Relaxed structures from a DFT study of interstitial H next to interstitial H in Cu2O (Pn-3m)

They can include metastable forms and reference structures, such as a clean host or a free molecule. Learned potentials proposed many of the starting structures, and made any amorphous part.

A periodic cell (Cu80H2O40, charge +1, net moment 1 μB), relaxed in HSEsol:
122
Lattice="-8.4545 4.2272 8.4545 8.4545 -8.4545 4.2272 8.4545 4.2272 8.4545" pbc="T T T"
Cu 1.013 -1.121 1.095
O 2.129 -2.137 2.116
Cu 1.086 1.108 3.129
Cu 3.152 -1.07 3.179
O 4.247 -4.204 4.216
O 0.084 0.027 4.215
O 4.167 -0.01 4.26
Cu 7.418 -3.136 5.238
Cu 7.348 -7.42 5.317
Cu 5.303 -5.262 5.264
Cu 3.183 -3.167 5.283
Cu 1.095 -1.057 5.288
Cu 5.261 -1.048 5.287
Cu -1.007 1.034 5.278
Cu 3.12 1.07 5.293
O 6.35 -6.299 6.342
O 6.368 -2.081 6.303
O -2.11 2.04 6.332
O 6.288 2.03 6.317
O 2.069 2.136 6.339
O 2.122 -2.132 6.358
Cu 5.346 -3.192 7.319
Cu -1.104 3.179 7.329
Cu 7.406 -5.245 7.397
Cu 1.074 -3.196 7.41
Cu 9.484 -3.127 7.431
Cu 3.137 -1.05 7.422
Cu 7.387 -1.039 7.4
Cu -3.151 1.013 7.42
Cu 5.213 1.032 7.408
Cu 1.048 1.073 7.416
Cu -5.29 3.115 7.402
Cu 7.302 3.066 7.42
Cu 3.139 3.173 7.395
Cu -0.998 -1.041 7.465
O 4.346 -4.347 8.313
O 4.203 4.218 8.447
O 8.421 -4.178 8.475
O 0.066 0.001 8.527
O 8.416 0.005 8.484
O 4.112 0.06 8.502
O 8.317 4.096 8.535
Cu 3.195 -3.44 9.37
Cu 0.98 3.345 9.415
Cu 5.338 -5.37 9.454
Cu 9.482 -5.25 9.508
Cu 11.643 -3.167 9.506
Cu 7.335 -3.117 9.508
Cu 1.026 -1.258 9.475
Cu 9.508 -1.036 9.515
Cu -1.047 1.069 9.509
Cu 7.378 1.08 9.533
Cu 3.059 1.2 9.506
Cu -3.198 3.189 9.481
Cu 5.266 3.194 9.523
Cu 5.174 -0.993 9.553
O 2.052 -2.504 10.489
O 10.607 -2.076 10.54
O -2.126 2.134 10.528
O 2.051 2.39 10.526
O 6.253 -2.065 10.557
H 2.059 -0.061 10.572
O 6.36 2.182 10.578
H 2.632 -1.98 11.073
Cu 9.486 -3.101 11.544
Cu 1.026 1.208 11.537
Cu 0.928 -3.446 11.621
Cu 5.238 -3.156 11.606
Cu 13.74 -3.191 11.634
Cu -1.037 -1.051 11.622
Cu 7.345 -1.032 11.61
Cu 11.652 -1.034 11.615
Cu -3.168 1.078 11.6
Cu 9.51 1.053 11.625
Cu -1.056 3.162 11.594
Cu 7.448 3.217 11.629
Cu 3.188 3.304 11.625
Cu 1.035 5.289 11.602
Cu 5.334 5.296 11.639
Cu 3.157 -0.055 11.653
Cu -3.19 5.238 11.68
Cu 5.45 1.167 11.782
O 8.365 -4.134 12.543
O 0.025 0.073 12.6
O 4.185 -4.215 12.654
O 8.42 0.016 12.663
O 0.005 4.206 12.654
O 4.322 4.219 12.721
O 4.449 0.146 12.93
Cu 7.366 -3.16 13.712
Cu 11.598 -3.156 13.698
Cu 3.146 -3.148 13.707
Cu 1.088 -0.979 13.653
Cu 9.478 -1.043 13.702
Cu 1.055 3.186 13.742
Cu -1.072 5.232 13.723
Cu 7.437 1.076 13.785
Cu 5.367 3.177 13.807
Cu 3.221 5.244 13.761
Cu 5.39 -1.067 13.889
Cu 3.302 1.162 13.94
O 2.105 -2.05 14.722
O 10.521 -2.117 14.745
O 2.087 2.168 14.849
O 2.122 6.267 14.803
O 6.385 -2.196 14.901
O 6.406 2.116 14.883
Cu 11.659 -1.12 15.756
Cu 3.162 -1.043 15.832
Cu 7.436 -1.098 15.916
Cu 5.328 1.055 15.919
Cu 3.173 3.19 15.907
Cu 1.043 5.248 15.871
O 4.227 -0.019 16.915
O 8.497 -0.024 16.944
O 4.268 4.204 16.958
Cu 5.257 -1.1 17.964
Cu 9.519 -1.145 17.966
Cu 7.423 1.021 17.992
Cu 5.321 3.14 18.006
Cu 3.197 5.267 17.984
O 6.378 2.077 19.055

A periodic cell (Cu80H2O40), relaxed in HSEsol:
122
Lattice="-8.4545 4.2272 8.4545 8.4545 -8.4545 4.2272 8.4545 4.2272 8.4545" pbc="T T T"
Cu 1.03 -1.022 1.091
O 2.066 -2.101 2.134
Cu 3.147 -1.049 3.17
Cu 1.239 1.302 3.261
Cu -0.852 -0.464 3.596
O 4.272 -4.262 4.158
O 4.215 0.006 4.216
O 0.331 0.448 4.592
Cu 3.144 -3.282 5.197
Cu 7.404 -3.175 5.218
Cu 5.26 -1.088 5.243
Cu 7.407 -7.307 5.328
Cu 5.313 -5.258 5.281
Cu 3.215 1.077 5.321
Cu 1.138 -0.98 5.384
Cu -0.982 1.318 5.524
O 2.005 -2.327 6.245
O 6.295 -2.186 6.278
O 6.36 -6.247 6.404
O 2.177 2.127 6.414
O 6.309 2.07 6.428
O -2.242 2.223 6.47
Cu 5.229 -3.223 7.349
Cu 9.6 -3.167 7.348
Cu 3.04 -1.249 7.285
Cu 7.442 -1.188 7.29
Cu 5.18 0.922 7.318
Cu 7.465 -5.215 7.423
Cu -1.059 -1.049 7.394
Cu -5.329 3.169 7.436
Cu -3.25 1.078 7.473
Cu 1.095 1.068 7.454
Cu -1.1 3.219 7.496
Cu 3.23 3.17 7.466
Cu 7.353 3.155 7.471
O 4.081 -0.186 8.31
O 4.153 -4.248 8.421
O 8.503 -0.152 8.374
O 8.581 -4.206 8.458
O 0.008 -0.016 8.462
O -4.243 4.198 8.481
O 0.031 4.222 8.52
O 8.401 4.242 8.508
Cu 7.025 0.474 9.278
Cu 5.125 -1.322 9.362
Cu 3.139 0.952 9.417
Cu 5.193 -5.252 9.541
Cu 3.105 -3.205 9.507
Cu 7.435 -3.229 9.486
Cu 11.676 -3.194 9.519
Cu 9.545 -1.151 9.483
Cu 1.041 -1.089 9.526
Cu -1.031 1.058 9.515
Cu -3.166 3.167 9.536
Cu 1.128 3.161 9.531
Cu 9.617 -5.234 9.572
H 5.71 1.166 9.652
Cu 5.324 3.507 9.774
O 6.292 -2.229 10.493
O 2.247 2.112 10.531
O 10.583 -2.174 10.576
O 2.085 -2.145 10.598
O -2.071 2.132 10.568
H 6.958 2.125 10.634
Cu 5.275 0.646 11.079
O 6.431 2.805 11.085
Cu 7.328 -1.118 11.537
Cu 5.257 -3.234 11.611
Cu 3.183 -1.06 11.596
Cu 11.644 -1.097 11.597
Cu -1.035 -1.028 11.603
Cu 9.458 1.043 11.601
Cu -3.135 1.057 11.591
Cu 1.14 1.092 11.571
Cu -1.038 3.194 11.638
Cu 3.215 3.22 11.624
Cu -3.196 5.288 11.602
Cu 1.014 5.303 11.62
Cu 1.016 -3.183 11.661
Cu 9.523 -3.202 11.652
Cu 13.751 -3.15 11.661
Cu 5.252 5.44 11.711
O 4.3 0.045 12.554
O 8.356 -0.02 12.593
O 0.042 0.057 12.604
O 12.704 -4.194 12.734
O -0.012 4.256 12.714
O 4.21 4.308 12.715
Cu 3.256 1.095 13.625
Cu 7.387 -3.168 13.748
Cu 3.195 -3.131 13.714
Cu 11.592 -3.144 13.741
Cu 9.418 -1.064 13.668
Cu 1.106 -0.974 13.667
Cu 5.291 -1.027 13.652
Cu 7.372 1.056 13.702
Cu 1.083 3.176 13.709
Cu 5.271 3.26 13.78
Cu -1.084 5.283 13.788
Cu 3.125 5.323 13.77
O 6.284 -2.108 14.748
O 10.481 -2.097 14.748
O 2.198 -1.986 14.717
O 2.177 2.104 14.71
O 6.351 2.15 14.757
O 2.061 6.36 14.831
Cu 7.324 -1.08 15.843
Cu 11.55 -1.07 15.818
Cu 3.264 -0.984 15.818
Cu 9.407 0.938 15.831
Cu 5.327 1.086 15.837
Cu 3.182 3.152 15.824
Cu 1.041 5.241 15.846
O 8.36 -0.053 16.943
O 4.32 0.013 16.925
O 4.168 4.204 16.951
Cu 5.311 -1.077 18.016
Cu 9.441 -1.07 18.001
Cu 7.356 1.048 17.995
Cu 5.263 3.168 17.985
Cu 3.116 5.279 17.994
O 6.335 2.134 19.045
